Relaxed structures: R-3m LaCuO2(01-12) on I-42m Cu2CdSiTe4(001)

5 cells of LaCuO2(01-12) on 3 of Cu2CdSiTe4(001), with [01-1-1] along [100]; the film is strained by +1.1% and −4.2% in the plane and +1.2% along its normal. The learned potential PET-MAD placed the film on the substrate, for up to three pairs of terminations. DFT then relaxed up to 6 Å on each side of the interface, with the rest of the substrate held and the rest of the film rigid, and the same atoms of each slab alone.

The interface (12 Cd, 54 Cu, 30 La, 60 O, 12 Si and 48 Te atoms), relaxed in r2SCAN+rVV10:
216
Lattice="6.1193 0 0 0 18.3578 0 0 0 53.76" pbc="T T F"
Cu 3.054 0.032 6.871
Te 4.938 1.543 6.878
Te 1.202 4.6 6.875
Cu 3.054 6.152 6.871
Te 4.938 7.663 6.878
Te 1.202 10.719 6.875
Cu 3.054 12.271 6.871
Te 4.938 13.782 6.878
Te 1.202 16.838 6.875
Cd 3.054 3.055 8.415
Cd 3.054 9.174 8.415
Cd 3.054 15.294 8.415
Si 6.117 0.001 8.511
Si 6.117 6.121 8.511
Si 6.117 12.24 8.511
Te 1.423 1.406 10.084
Te 4.691 4.713 10.079
Te 1.423 7.525 10.084
Te 4.691 10.832 10.079
Te 1.423 13.644 10.084
Te 4.691 16.951 10.079
Cu 3.06 0 11.433
Cu 0 3.06 11.433
Cu 3.06 6.119 11.433
Cu 0 9.179 11.433
Cu 3.06 12.239 11.433
Cu 0 15.298 11.433
Te 4.465 1.655 12.789
Te 1.655 4.465 12.789
Te 4.465 7.774 12.789
Te 1.655 10.584 12.789
Te 4.465 13.893 12.789
Te 1.655 16.703 12.789
Cd 0 0 14.38
Si 3.06 3.06 14.38
Cd 0 6.119 14.38
Si 3.06 9.179 14.38
Cd 0 12.239 14.38
Si 3.06 15.298 14.38
Te 1.655 1.655 15.971
Te 4.465 4.465 15.971
Te 1.655 7.774 15.971
Te 4.465 10.584 15.971
Te 1.655 13.893 15.971
Te 4.465 16.703 15.971
Cu 3.06 0 17.327
Cu 0 3.06 17.327
Cu 3.06 6.119 17.327
Cu 0 9.179 17.327
Cu 3.06 12.239 17.327
Cu 0 15.298 17.327
Te 4.714 1.405 18.683
Te 1.405 4.714 18.683
Te 4.714 7.524 18.683
Te 1.405 10.834 18.683
Te 4.714 13.643 18.683
Te 1.405 16.953 18.683
Si 0 0 20.274
Cd 3.06 3.06 20.274
Si 0 6.119 20.274
Cd 3.06 9.179 20.274
Si 0 12.239 20.274
Cd 3.06 15.298 20.274
Te 1.405 1.405 21.865
Te 4.714 4.714 21.865
Te 1.405 7.524 21.865
Te 4.714 10.834 21.865
Te 1.405 13.643 21.865
Te 4.714 16.953 21.865
Cu 3.06 0 23.221
Cu 0 3.06 23.221
Cu 3.06 6.119 23.221
Cu 0 9.179 23.221
Cu 3.06 12.239 23.221
Cu 0 15.298 23.221
Te 4.49 1.646 24.549
Te 1.642 4.472 24.581
Te 4.503 7.739 24.59
Te 1.641 10.587 24.568
Te 4.464 13.901 24.579
Te 1.614 16.729 24.557
Si 3.098 3.071 26.123
Si 3.088 9.191 26.127
Si 3.031 15.329 26.131
Cd 0.097 0.118 26.205
Cd 0.114 12.349 26.185
Cd 0.085 6.157 26.251
Te 4.388 10.754 27.607
Te 4.379 16.834 27.604
Te 4.481 4.438 27.735
Te 1.909 1.597 27.833
Te 1.801 7.782 27.836
Te 1.751 13.945 27.879
Cu 5.883 2.535 28.674
Cu 5.96 9.066 28.656
Cu 0.084 15.505 28.832
O 5.238 1.513 30.237
O 5.237 8.66 30.437
O 5.205 12.448 30.445
O 5.362 16 30.575
O 5.109 5.049 30.701
La 3.702 3.244 30.876
La 3.78 6.878 30.869
La 3.829 14.218 30.86
Cu 0.773 1.399 30.975
La 3.947 10.585 30.983
Cu 0.77 12.415 31.015
La 4.033 17.945 30.962
Cu 0.779 8.733 31.124
Cu 0.678 5.043 31.196
Cu 0.909 16.123 31.18
O 2.454 1.289 31.615
O 2.401 5.076 31.644
O 2.469 12.384 31.595
O 2.626 16.169 31.642
O 2.487 8.779 31.651
O 4.057 3.202 33.258
O 4.073 6.909 33.268
O 4.096 14.21 33.263
O 4.149 17.969 33.319
O 4.086 10.59 33.351
Cu 5.733 3.23 33.943
Cu 5.748 6.897 33.946
Cu 5.767 14.252 33.948
La 2.663 1.398 34.032
La 2.716 5.069 34.048
La 2.691 8.73 34.048
Cu 5.753 10.578 34.017
La 2.659 12.419 34.027
Cu 5.811 17.92 33.989
La 2.79 16.082 34.06
O 1.255 3.239 34.694
O 1.267 6.891 34.701
O 1.282 10.575 34.718
O 1.29 14.286 34.688
O 1.328 17.884 34.712
O 2.816 1.403 36.48
O 2.816 5.074 36.48
O 2.816 8.746 36.48
O 2.816 12.417 36.48
O 2.816 16.089 36.48
Cu 4.487 1.388 37.159
La 1.43 3.226 37.163
Cu 4.487 5.059 37.159
La 1.43 6.897 37.163
Cu 4.487 8.731 37.159
La 1.43 10.569 37.163
Cu 4.487 12.403 37.159
La 1.43 14.24 37.163
Cu 4.487 16.074 37.159
La 1.43 17.912 37.163
O 0.035 1.377 37.844
O 0.035 5.048 37.844
O 0.035 8.72 37.844
O 0.035 12.392 37.844
O 0.035 16.063 37.844
O 1.59 3.238 39.606
O 1.59 6.91 39.606
O 1.59 10.581 39.606
O 1.59 14.253 39.606
O 1.59 17.924 39.606
La 0.204 1.39 40.288
Cu 3.261 3.224 40.285
La 0.204 5.061 40.288
Cu 3.261 6.895 40.285
La 0.204 8.733 40.288
Cu 3.261 10.567 40.285
La 0.204 12.405 40.288
Cu 3.261 14.238 40.285
La 0.204 16.076 40.288
Cu 3.261 17.91 40.285
O 4.929 3.213 40.969
O 4.929 6.884 40.969
O 4.929 10.556 40.969
O 4.929 14.227 40.969
O 4.929 17.899 40.969
O 0.327 1.383 42.713
O 0.327 5.055 42.713
O 0.327 8.726 42.713
O 0.327 12.398 42.713
O 0.327 16.069 42.713
Cu 1.991 1.388 43.392
La 5.067 3.221 43.409
Cu 1.991 5.06 43.392
La 5.067 6.893 43.409
Cu 1.991 8.731 43.392
La 5.067 10.564 43.409
Cu 1.991 12.403 43.392
La 5.067 14.236 43.409
Cu 1.991 16.075 43.392
La 5.067 17.907 43.409
O 3.65 1.387 44.091
O 3.65 5.058 44.091
O 3.65 8.73 44.091
O 3.65 12.402 44.091
O 3.65 16.073 44.091
O 5.172 3.221 45.812
O 5.172 6.893 45.812
O 5.172 10.564 45.812
O 5.172 14.236 45.812
O 5.172 17.907 45.812
Cu 0.766 3.227 46.34
Cu 0.766 6.898 46.34
Cu 0.766 10.57 46.34
Cu 0.766 14.241 46.34
Cu 0.766 17.913 46.34
La 3.707 1.388 46.459
La 3.707 5.06 46.459
La 3.707 8.731 46.459
La 3.707 12.403 46.459
La 3.707 16.074 46.459
O 2.437 3.219 46.964
O 2.437 6.891 46.964
O 2.437 10.563 46.964
O 2.437 14.234 46.964
O 2.437 17.906 46.964

The strained slab of R-3m LaCuO2(01-12) alone (30 Cu, 30 La and 60 O atoms), relaxed in r2SCAN+rVV10:
120
Lattice="6.1193 0 0 0 18.3578 0 0 0 30.24" pbc="T T F"
O 5.279 1.402 6.824
O 5.281 5.077 6.822
O 5.279 8.752 6.826
O 5.279 12.42 6.826
O 5.277 16.093 6.827
Cu 0.832 1.405 7.441
La 4.042 3.241 7.402
Cu 0.834 5.077 7.44
La 4.044 6.912 7.403
Cu 0.833 8.751 7.442
La 4.03 10.585 7.399
Cu 0.832 12.42 7.444
La 4.036 14.255 7.398
Cu 0.83 16.093 7.444
La 4.028 17.928 7.399
O 2.537 1.409 7.986
O 2.538 5.078 7.987
O 2.538 8.746 7.986
O 2.537 12.42 7.988
O 2.535 16.092 7.988
O 4.061 3.241 9.765
O 4.061 6.912 9.766
O 4.061 10.584 9.764
O 4.062 14.256 9.762
O 4.061 17.929 9.764
La 2.628 1.406 10.426
Cu 5.719 3.241 10.443
La 2.628 5.077 10.425
Cu 5.719 6.913 10.444
La 2.629 8.749 10.426
Cu 5.719 10.586 10.442
La 2.631 12.421 10.428
Cu 5.72 14.256 10.439
La 2.631 16.092 10.427
Cu 5.719 17.928 10.442
O 1.253 3.242 11.12
O 1.254 6.913 11.12
O 1.254 10.585 11.12
O 1.254 14.256 11.119
O 1.253 17.927 11.12
O 2.788 1.411 12.879
O 2.788 5.083 12.879
O 2.788 8.755 12.879
O 2.788 12.426 12.879
O 2.788 16.098 12.879
Cu 4.458 1.397 13.558
La 1.401 3.235 13.561
Cu 4.458 5.068 13.558
La 1.401 6.906 13.561
Cu 4.458 8.74 13.558
La 1.401 10.578 13.561
Cu 4.458 12.412 13.558
La 1.401 14.249 13.561
Cu 4.458 16.083 13.558
La 1.401 17.921 13.561
O 0.007 1.386 14.242
O 0.007 5.058 14.242
O 0.007 8.729 14.242
O 0.007 12.401 14.242
O 0.007 16.072 14.242
O 1.562 3.247 16.005
O 1.562 6.919 16.005
O 1.562 10.59 16.005
O 1.562 14.262 16.005
O 1.562 17.933 16.005
La 0.175 1.399 16.687
Cu 3.232 3.233 16.683
La 0.175 5.07 16.687
Cu 3.232 6.904 16.683
La 0.175 8.742 16.687
Cu 3.232 10.576 16.683
La 0.175 12.413 16.687
Cu 3.232 14.247 16.683
La 0.175 16.085 16.687
Cu 3.232 17.919 16.683
O 4.9 3.222 17.368
O 4.9 6.893 17.368
O 4.9 10.565 17.368
O 4.9 14.236 17.368
O 4.9 17.908 17.368
O 0.298 1.392 19.112
O 0.298 5.064 19.112
O 0.298 8.735 19.112
O 0.298 12.407 19.112
O 0.298 16.078 19.112
Cu 1.962 1.397 19.791
La 5.039 3.23 19.807
Cu 1.962 5.069 19.791
La 5.039 6.902 19.807
Cu 1.962 8.74 19.791
La 5.039 10.573 19.807
Cu 1.962 12.412 19.791
La 5.039 14.245 19.807
Cu 1.962 16.084 19.791
La 5.039 17.916 19.807
O 3.622 1.396 20.49
O 3.622 5.067 20.49
O 3.622 8.739 20.49
O 3.622 12.411 20.49
O 3.622 16.082 20.49
O 5.143 3.23 22.211
O 5.143 6.902 22.211
O 5.143 10.573 22.211
O 5.143 14.245 22.211
O 5.143 17.916 22.211
Cu 0.737 3.236 22.739
Cu 0.737 6.907 22.739
Cu 0.737 10.579 22.739
Cu 0.737 14.25 22.739
Cu 0.737 17.922 22.739
La 3.678 1.397 22.858
La 3.678 5.069 22.858
La 3.678 8.74 22.858
La 3.678 12.412 22.858
La 3.678 16.083 22.858
O 2.408 3.228 23.363
O 2.408 6.9 23.363
O 2.408 10.572 23.363
O 2.408 14.243 23.363
O 2.408 17.915 23.363
